Relaxed structures: amorphous Al43Ti36Hf21 oxide

A learned potential made each cell by melting and quenching, and DFT then relaxed it at 0 K.

A cell of the glass, with its volume free (Al16Hf8O66Ti13), relaxed in r2SCAN+rVV10:
103
Lattice="10.3513 0 0 0 10.3513 0 0 0 10.3513" pbc="T T T"
O 3.638 1.36 0.091
O 9.333 1.245 0.193
O 5.799 4.636 0.176
O 2.568 7.722 0.301
O 6.359 7.728 0.496
O 4.433 9.343 0.711
O 7.702 9.68 0.793
Al 7.645 1.105 0.969
O 0.916 9.407 1.112
O 1.008 2.379 1.305
O 8.466 3.943 1.328
O 4.183 6.294 1.331
Hf 10.12 5.528 1.49
O 1.951 5.059 1.581
Al 6.098 9.288 1.588
Al 2.536 3.286 1.679
O 9.042 7.315 1.672
Ti 2.775 9.21 1.657
O 4.456 3.133 1.783
O 6.112 0.753 1.941
Ti 5.255 4.995 1.963
Hf 0.252 0.67 2.132
O 8.677 1.55 2.539
O 2.317 0.416 2.571
Al 2.731 6.432 2.57
O 0.968 6.884 2.722
Al 5.263 1.948 2.873
Ti 8.46 3.272 3.025
O 6.485 5.929 2.995
O 3.206 8.21 3.078
O 9.974 4.382 3.217
Al 9.874 7.741 3.184
O 6.534 3.164 3.322
O 5.753 8.724 3.323
O 2.567 2.992 3.439
O 9.822 9.451 3.417
O 3.846 5.396 3.568
O 4.354 0.981 4.06
O 0.552 1.278 4.18
Al 2.436 1.337 4.18
O 9.291 6.67 4.472
Ti 6.019 6.854 4.501
Ti 4.418 9.389 4.504
Al 3.111 4.162 4.757
Al 9.932 4.961 4.929
O 8.312 3.837 5.023
Ti 9.816 0.014 5.071
Al 6.485 3.68 5.06
O 4.75 3.29 5.174
O 1.38 4.967 5.175
O 2.65 9.934 5.166
O 8.151 0.347 5.357
O 4.669 7.841 5.539
O 6.149 5.381 5.638
O 7.184 7.771 5.697
O 2.556 2.442 5.822
O 10.181 8.711 6.006
O 5.436 10.249 6.13
O 3.582 5.179 6.296
Ti 8.919 7.364 6.286
O 6.666 2.286 6.371
Hf 4.5 1.829 6.598
O 10.095 3.044 6.647
O 9.557 5.565 6.602
Al 1.978 5.71 6.67
O 0.373 0.501 6.836
Al 7.137 0.508 6.803
Hf 1.778 9.276 6.896
O 1.822 7.368 7.039
Ti 1.198 2.153 7.133
Ti 5.819 8.439 7.171
Ti 8.287 3.055 7.264
O 2.945 0.812 7.522
Hf 5.152 5.138 7.535
O 7.146 9.385 7.839
O 8.382 1.283 7.903
O 7.053 4.305 8.029
O 4.52 3.293 8.12
O 1.402 4.87 8.126
O 8.76 7.261 8.12
O 5.913 6.904 8.224
O 4.377 8.821 8.377
O 5.247 1.057 8.56
Hf 9.771 5.497 8.631
Al 9.725 0.549 8.864
O 0.749 1.814 8.911
O 3.709 5.884 8.917
O 1.944 9.525 8.907
O 9.002 3.495 9.029
Ti 3.729 0.132 9.107
O 9.766 9.216 9.337
Ti 4.885 2.63 9.919
Ti 2.26 5.227 9.885
Hf 4.595 7.432 9.946
Al 7.481 4.126 10.027
O 0.364 6.802 9.956
Al 0.999 8.463 9.951
O 8.337 5.767 10.107
Al 10.316 2.737 10.218
O 3.041 3.687 10.216
Hf 8.292 7.901 10.17
O 6.774 2.375 10.313
O 0.399 4.436 10.252

A cell of the glass, with its volume free (Al16Hf7O64Ti13), relaxed in r2SCAN+rVV10:
100
Lattice="10.4719 0 0 0 10.4719 0 0 0 10.4719" pbc="T T T"
O 1.16 6.995 0.143
O 6.951 0.914 0.154
O 3.903 7.264 0.371
Ti 8.75 3.601 0.545
O 0.12 4.274 0.484
Al 8.812 0.757 0.61
Al 4.102 3.022 0.648
O 2.341 9.438 0.683
O 8.767 9.437 0.809
O 2.321 2.802 0.999
Hf 0.389 8.837 0.981
O 5.792 8.83 0.993
O 4.342 4.677 1.099
Ti 7.494 8.102 1.123
O 0.169 0.62 1.364
Al 0.463 5.837 1.373
O 7.243 4.072 1.59
O 9.714 7.155 1.656
O 4.801 1.892 1.769
O 8.526 2.015 1.82
Ti 3.734 6.135 1.794
Hf 4.353 10.25 1.783
Ti 1.397 1.627 2.192
O 7.441 6.713 2.306
O 2.002 5.73 2.364
Hf 6.65 2.121 2.621
O 2.65 0.493 2.803
O 5.965 0.107 2.92
O 10.201 5.004 2.867
Al 6.579 5.178 2.859
O 5.082 6.239 3.027
O 0.868 8.852 2.955
Al 8.987 6.275 3.205
O 3.74 8.625 3.241
O 0.896 2.684 3.634
O 5.756 3.729 3.586
O 8.516 9.58 3.675
Ti 1.317 4.497 3.829
Al 2.256 9.485 3.917
O 7.869 5.171 4.14
O 3.135 4.221 4.233
O 6.364 8.345 4.319
Al 6.94 10.094 4.316
O 7.263 1.511 4.442
Ti 4.866 7.58 4.391
Ti 10.023 9.069 4.353
O 9.8 7.145 4.487
O 0.45 0.265 4.58
Ti 4.696 4.02 5.076
O 3.044 10.381 5.246
O 1.812 8.252 5.385
Ti 0.195 1.792 5.534
O 4.679 2.077 5.483
O 0.915 4.977 5.527
O 5.049 5.854 5.529
O 9.327 2.94 5.603
Al 8.146 4.259 5.615
Al 6.39 1.711 6.001
O 6.506 10.329 6.055
Al 3.254 1.375 6.17
O 1.841 2.461 6.22
O 6.591 3.559 6.16
O 4.486 8.138 6.241
O 9.926 8.834 6.246
Hf 0.01 6.775 6.381
Ti 2.961 9.036 6.595
O 8.886 5.485 6.703
O 3.882 3.949 7.094
Al 5.375 6.579 7.118
O 10.273 0.846 7.213
Ti 1.995 4.277 7.227
O 6.882 7.537 7.246
O 1.743 6.169 7.404
Al 6.674 9.267 7.431
O 3.287 0.364 7.615
O 6.207 1.825 7.811
Al 5.496 3.563 7.986
Ti 9.743 9.381 8.008
O 6.19 5.206 8.051
O 0.501 3.662 8.208
O 9.679 7.414 8.262
O 2.226 8.615 8.292
O 8.113 9.852 8.289
Hf 7.981 6.158 8.443
Al 10.364 2.002 8.513
O 4.473 7.03 8.561
O 5.571 9.497 8.807
Hf 2.568 6.728 9.209
O 2.53 4.669 9.28
Ti 5.702 0.944 9.403
O 1.44 1.767 9.378
Hf 2.315 10.419 9.39
O 0.268 9.804 9.525
O 4.904 2.838 9.561
O 8.312 4.594 9.623
O 9.221 2.036 9.845
Al 5.327 7.99 9.858
Al 1.414 3.493 9.983
O 7.059 7.286 9.998
O 4.092 0.47 10.312

A cell of the glass, with its volume free (Al16Hf7O64Ti13), relaxed in r2SCAN+rVV10:
100
Lattice="10.311 0 0 0 10.311 0 0 0 10.311" pbc="T T T"
O 5.603 2.521 0.227
O 0.507 9.071 0.159
O 6.786 9.921 0.159
Al 7.915 5.821 0.283
Al 1.393 7.307 0.416
Al 9.272 3.06 0.547
O 4.814 5.291 0.522
Al 3.988 1.801 0.636
O 9.323 4.88 0.645
O 2.427 5.845 0.597
O 2.943 8.338 0.754
Ti 5.134 9.399 0.756
O 9.229 1.107 0.874
Ti 7.348 1.305 1.023
O 1.951 0.877 1.19
O 7.619 3.044 1.583
Ti 0.084 10.243 1.749
O 0.257 3.204 1.803
O 6.986 5.685 1.84
O 0.408 6.741 1.764
Hf 3.95 6.672 1.805
O 3.736 2.962 1.936
Hf 5.696 3.963 1.914
O 5.355 8.067 1.908
O 4.831 0.595 1.963
Al 0.159 4.982 2.065
O 9.075 9.143 2.367
Hf 1.892 2.493 2.732
O 7.385 0.688 2.751
O 1.145 8.89 2.757
O 4.341 5.12 3.04
O 1.799 4.618 3.051
O 0.394 0.948 3.332
Ti 9.952 7.588 3.27
O 9.635 5.496 3.591
Al 4.683 0.664 3.785
O 6.437 4.001 3.817
Ti 7.203 5.927 3.787
O 3.135 7.107 3.813
O 8.093 7.617 3.813
Ti 7.678 9.525 3.768
O 3.511 9.653 4.128
O 3.183 1.811 4.163
Ti 2.916 5.31 4.279
O 5.932 9.461 4.254
O 5.786 6.714 4.458
Ti 1.721 9.231 4.469
O 8.754 2.745 4.774
O 0.962 2.919 4.843
O 0.375 7.9 4.886
Ti 9.997 1.472 5.008
O 5.627 1.562 5.086
Hf 4.583 8.156 5.115
O 8.745 10.052 5.218
O 7.988 5.312 5.376
Hf 9.943 4.631 5.468
Hf 6.888 3.237 5.614
O 1.508 5.591 5.591
O 1.216 0.302 5.703
O 3.694 4.154 5.729
Ti 2.676 2.525 5.894
O 2.524 8.439 6.081
Al 5.192 0.907 6.716
O 6.118 4.792 6.695
O 4.456 6.916 6.832
O 3.419 1.092 6.861
O 5.164 9.439 6.854
Al 9.258 9.844 6.935
O 9.538 1.267 7.006
O 9.754 6.009 7.017
O 8.567 3.72 7.051
Al 4.391 5.138 7.129
O 1.595 3.079 7.227
Hf 1.29 6.897 7.194
Al 2.024 9.922 7.212
Ti 7.705 5.68 7.367
O 6.205 2.148 7.465
O 0.324 8.838 7.483
O 7.195 7.322 7.654
Al 4.43 8.263 7.992
Al 9.037 2.472 8.171
O 2.772 5.607 8.152
O 8.454 9.437 8.44
O 2.802 8.788 8.459
O 4.728 4.11 8.562
O 1.548 0.619 8.671
Al 1.528 2.37 8.807
Al 6.302 3.25 8.969
Al 7.125 8.47 9.138
O 7.228 4.952 9.156
O 0.634 6.975 9.164
Al 9.753 8.33 9.172
O 10.287 2.866 9.35
O 5.381 8.182 9.437
O 7.865 2.383 9.47
Ti 3.363 4.709 9.699
O 4.023 0.321 9.922
O 2.81 2.909 9.876
O 8.326 7.472 10.05
Ti 2.326 9.916 10.077

A cell of the glass, with its volume free (Al16Hf8O66Ti13), relaxed in r2SCAN+rVV10:
103
Lattice="10.5228 0 0 0 10.5228 0 0 0 10.5228" pbc="T T T"
Ti 4.211 5.412 0.045
Ti 2.921 8.828 0.007
Ti 3.33 1.848 0.093
O 4.558 7.645 0.226
Hf 6.26 2.845 0.251
Al 9.371 4.683 0.302
O 4.19 3.588 0.399
O 5.074 1.157 0.511
O 0.465 4.011 0.603
Al 1.578 5.593 1.264
Hf 8.835 7.758 1.338
O 2.333 2.025 1.437
O 8.533 5.611 1.505
O 0.331 6.852 1.504
Ti 9.011 0.488 1.576
O 7.357 1.445 1.576
O 10.239 9.308 1.573
O 3.397 5.917 1.659
O 2.586 8.449 1.823
O 7.731 9.382 2.048
O 6.156 6.712 2.135
Ti 5.925 0.283 2.216
O 10.312 1.678 2.163
Al 1.025 2.927 2.177
O 6.29 3.773 2.2
Ti 4.554 7.482 2.302
O 4.994 9.249 2.287
Al 7.087 5.297 2.443
Ti 0.937 8.41 2.612
O 1.309 4.614 2.745
O 4.991 1.419 3.179
O 9.158 7.785 3.49
O 9.189 0.26 3.696
Al 5.679 2.931 3.662
Al 0.426 0.761 3.907
O 1.483 2.228 3.859
Al 8.099 9.219 3.925
O 1.333 9.708 3.901
O 7.614 5.341 4.106
O 4.008 6.935 4.066
O 6.82 0.013 4.179
Al 1.01 5.465 4.243
O 1.328 7.206 4.153
O 4.255 3.69 4.352
Al 8.868 6.513 4.612
O 6.74 8.145 4.716
O 7.083 2.788 4.792
O 9.947 5.169 4.849
Al 2.628 3.052 4.872
O 4.012 9.563 4.978
Ti 2.687 8.325 5.107
O 2.228 4.739 5.193
Ti 3.99 5.477 5.329
Hf 8.279 0.981 5.506
Ti 8.251 4.064 5.501
Ti 5.727 9.662 5.5
O 0.093 0.701 5.7
O 9.408 2.776 5.719
O 8.746 9.462 5.722
O 5.756 5.641 6.001
Al 6.666 7.141 6.219
O 8.403 6.676 6.293
O 3.153 6.902 6.325
O 2.239 2.323 6.446
O 6.408 0.608 6.573
O 2.015 9.052 6.715
O 4.085 4.122 6.906
O 5.695 8.447 6.946
Al 0.646 1.76 7.027
Hf 10.397 9.475 6.954
O 7.662 3.916 7.398
O 0.218 7.451 7.422
O 8.857 0.959 7.591
O 3.981 0.807 7.747
Al 3.54 2.61 7.675
O 1.52 5.113 7.707
O 1.025 0.329 8.032
Hf 5.693 4.741 7.957
O 6.846 6.577 8.091
Hf 2.174 6.986 8.129
Al 2.699 10.167 8.127
Al 5.727 0.936 8.22
O 10.438 2.91 8.238
Hf 8.922 6.994 8.352
O 9.005 9.027 8.354
Ti 8.593 2.703 8.5
O 5.207 2.739 8.603
O 3.686 8.671 8.635
O 4.284 6.102 8.704
Hf 5.667 7.998 9.017
O 6.366 9.884 9.047
Al 8.125 10.445 8.996
O 2.464 2.817 9.113
Ti 1.129 4.189 9.103
O 7.178 1.598 9.177
O 9.853 5.503 9.341
O 1.525 8.13 9.728
O 2.78 0.06 10.015
O 6.042 4.878 10.06
O 2.226 5.543 10.071
O 7.909 7.639 10.12
O 8.32 3.418 10.222
O 9.127 0.369 10.348

A cell of the glass, with its volume free (Al16Hf8O66Ti13), relaxed in r2SCAN+rVV10:
103
Lattice="10.4258 0 0 0 10.4258 0 0 0 10.4258" pbc="T T T"
Ti 3.846 6.122 0
O 10.259 7.222 0.019
Ti 9.97 3.26 0.181
Hf 7.337 5.051 0.324
O 2.026 6.163 0.284
O 7.99 8.793 0.331
O 7.5 1.157 0.518
Al 6.292 8.365 0.477
Al 9.821 8.874 0.568
O 1.353 9.106 0.638
O 9.356 4.957 0.927
O 2.87 1.389 1.061
Ti 2.724 3.223 1.104
Al 0.5 5.825 1.236
O 1.111 4.025 1.391
O 3.941 4.734 1.377
O 9.762 2.31 1.793
O 6.952 3.686 1.809
O 3.492 9.645 2.023
Ti 7.094 1.771 2.117
O 7.592 6.112 2.113
O 5.892 8.36 2.171
O 5.335 1.457 2.285
O 9.839 9.368 2.257
O 0.921 6.903 2.629
Hf 1.468 9.102 2.709
O 3.196 2.952 3.016
Ti 3.719 1.051 3.11
Al 7.931 4.56 3.097
Al 4.148 4.565 3.175
O 5.156 5.976 3.162
Al 4.517 8.759 3.215
O 7.664 0.436 3.365
O 1.764 0.598 3.357
Ti 6.547 6.968 3.43
Ti 10.111 2.896 3.52
O 8.132 2.853 3.736
O 9.669 4.783 3.759
O 2.923 8.015 3.815
Ti 8.962 9.555 3.931
Al 1.867 6.603 4.119
O 2.766 5.135 4.222
O 8.399 7.813 4.164
O 4.466 10.202 4.253
O 9.787 1.309 4.6
O 4.853 3.66 4.587
O 7.269 5.349 4.621
O 5.547 8.018 4.625
O 0.359 9.423 4.587
O 1.126 2.921 4.78
Al 7.944 1.45 4.975
Ti 1.173 0.767 5.143
O 3.079 1.518 5.246
Ti 2.998 3.378 5.258
Hf 9.217 6.249 5.3
O 0.665 7.031 5.38
O 8.095 10.168 5.639
Al 6.165 4.236 5.667
O 6.936 2.553 5.966
Hf 4.373 8.739 6.022
O 2.378 9.801 6.19
O 4.938 5.342 6.492
O 2.912 7.379 6.465
Al 1.25 8.381 6.618
O 2.166 4.444 6.708
O 9.821 5.074 6.841
O 8.82 7.531 6.939
Al 3.295 5.766 6.978
O 4.816 10.416 7.049
O 1.324 1.571 7.074
O 3.94 2.742 7.149
Al 8.621 9.327 7.06
O 7.17 4.713 7.171
O 10.361 9.739 7.207
Ti 3.179 0.921 7.314
O 9.239 2.368 7.25
O 5.601 7.921 7.405
Hf 0.517 3.48 7.577
Ti 7.668 3.023 7.796
Hf 5.992 6.16 8.145
O 1.021 7.546 8.236
O 7.518 10.034 8.287
Al 5.806 0.229 8.504
Al 0.501 0.505 8.511
O 6.352 1.942 8.515
Hf 9.748 6.35 8.506
O 3.872 5.858 8.642
Ti 4.636 2.994 8.835
O 2.166 10.304 8.775
O 4.179 1.151 9.101
O 0.32 4.697 9.165
O 7.871 6.261 9.152
O 0.424 2.182 9.33
O 5.798 4.347 9.457
O 8.353 3.482 9.625
O 3.143 3.457 9.743
O 9.825 10.203 9.763
Al 1.647 7.725 9.912
Al 8.094 10.352 9.918
O 5.478 9.697 10.029
O 3.435 8.028 10.08
O 5.76 6.728 10.381
Hf 3.399 10.122 10.42
